Relaxed surfaces of BAs (P63mc)

Miller indices refer to the conventional cell with roughly a = 3.4 Å, c = 5.6 Å. A slab's termination, or an adsorbate's site, needn't be the most stable one. Unless it was free, the lattice is the bulk crystal's, which may come from another functional.

A (10-10) slab (10 As and 10 B atoms), relaxed in r2SCAN:
20
Lattice="3.3662 0 0 0 5.5743 0 0 0 26.5125" pbc="T T F"
As 1.683 2.075 6.883
B 1.683 0.188 7.328
B 0 2.747 7.882
As 0 4.824 7.874
As 0 2.072 9.85
B 0 5.572 9.875
B 1.683 2.764 10.827
As 1.683 4.851 10.826
As 1.683 2.068 12.774
B 1.683 5.559 12.771
B 0 2.772 13.742
As 0 4.855 13.739
As 0 2.064 15.687
B 0 5.551 15.686
B 1.683 2.785 16.637
As 1.683 4.859 16.663
As 1.683 2.036 18.638
B 1.683 5.534 18.631
B 0 2.975 19.184
As 0 4.862 19.63

A (11-20) slab (14 As and 14 B atoms), relaxed in r2SCAN:
28
Lattice="5.5743 0 0 0 5.8304 0 0 0 23.9786" pbc="T T F"
As 4.831 1.903 6.846
As 2.044 3.927 6.846
B 2.926 2.189 7.302
B 0.139 3.642 7.302
As 2.051 0.95 8.613
B 5.559 0.982 8.6
B 2.772 4.849 8.6
As 4.838 4.88 8.613
B 2.775 1.947 10.312
As 4.855 1.941 10.298
As 2.068 3.889 10.298
B 5.562 3.884 10.312
As 2.065 0.966 11.989
B 5.554 0.978 11.989
B 2.767 4.853 11.989
As 4.852 4.864 11.989
B 2.775 1.947 13.666
As 4.855 1.941 13.68
As 2.068 3.889 13.68
B 5.562 3.884 13.666
As 2.051 0.95 15.366
B 5.559 0.982 15.379
B 2.772 4.849 15.379
As 4.838 4.88 15.366
B 2.926 2.189 16.677
B 0.139 3.642 16.677
As 4.831 1.903 17.132
As 2.044 3.927 17.132

A (21-30) slab (20 As and 20 B atoms), relaxed in r2SCAN:
40
Lattice="5.5743 0 0 0 8.9061 0 0 0 24.1639" pbc="T T F"
As 2.048 7.018 6.832
As 4.828 5.031 7.222
B 0.15 6.817 7.336
B 2.922 5.399 7.616
As 2.062 1.288 7.979
B 0.167 1.143 8.409
B 2.748 8.274 8.373
As 4.815 8.276 8.369
As 2.051 4.43 9.14
B 5.559 4.459 9.116
B 2.767 2.53 9.489
As 4.84 2.564 9.495
As 2.066 7.631 10.23
B 5.564 7.62 10.259
B 2.769 5.729 10.623
As 4.85 5.714 10.609
As 2.067 1.906 11.34
B 5.561 1.914 11.353
As 4.847 0.006 11.706
B 2.763 8.901 11.707
As 2.06 5.083 12.458
B 5.55 5.094 12.457
B 2.774 3.176 12.81
As 4.854 3.183 12.824
B 5.556 8.266 13.541
As 2.063 8.282 13.554
B 2.777 6.375 13.905
As 4.853 6.364 13.934
As 2.053 2.525 14.669
B 5.554 2.559 14.675
B 2.772 0.631 15.048
As 4.838 0.659 15.024
B 2.954 3.946 15.754
As 2.028 5.72 15.795
B 5.535 5.721 15.791
As 4.849 3.801 16.185
B 0.134 8.596 16.548
B 2.937 7.178 16.828
As 2.041 0.058 16.942
As 4.835 6.977 17.332

A (10-13) slab (28 As and 28 B atoms), relaxed in r2SCAN with the first 24 atoms held:
56
Lattice="6.7324 0 0 1.6831 10.3711 0 0 0 23.7347" pbc="T T F"
B 1.683 5.313 10.074
B 5.049 5.313 10.074
As 3.366 8.893 10.266
As 6.732 8.893 10.266
B 1.683 10.089 10.335
B 5.049 10.089 10.335
As 1.683 3.298 10.527
As 5.049 3.298 10.527
B 3.366 2.855 11.641
B 6.732 2.855 11.641
As 1.683 6.435 11.833
As 5.049 6.435 11.833
B 3.366 7.631 11.902
B 6.732 7.631 11.902
As 3.366 0.839 12.094
As 6.732 0.839 12.094
B 1.683 0.397 13.208
B 5.049 0.397 13.208
As 3.366 3.976 13.4
As 6.732 3.976 13.4
B 1.683 5.173 13.469
B 5.049 5.173 13.469
As 3.366 8.752 13.661
As 6.732 8.752 13.661
As 1.684 3.364 6.925
As 5.046 3.361 6.944
As 1.679 8.071 7.199
As 5.052 8.073 7.199
B 3.367 4.33 7.55
B 6.73 4.32 7.542
B 7.588 9.85 7.463
B 5.875 9.851 7.462
B 6.731 7.788 8.441
B 3.366 7.851 8.42
As 3.422 0.962 8.663
As 6.676 0.961 8.663
B 1.683 2.111 8.664
B 5.05 2.215 8.784
As 3.367 5.789 8.957
As 6.732 5.761 8.973
B 1.683 8.294 14.817
B 5.05 8.358 14.784
As 5.05 1.558 14.947
As 1.684 1.618 15.024
B 3.397 2.772 15.067
B 6.703 2.772 15.067
As 5.049 6.368 15.234
As 1.683 6.242 15.294
B 3.428 5.52 16.055
B 6.67 5.52 16.055
B 1.683 0.034 16.225
B 5.05 0.019 16.213
As 1.685 9.369 16.693
As 5.047 9.371 16.699
As 3.753 3.782 16.929
As 6.346 3.781 16.929
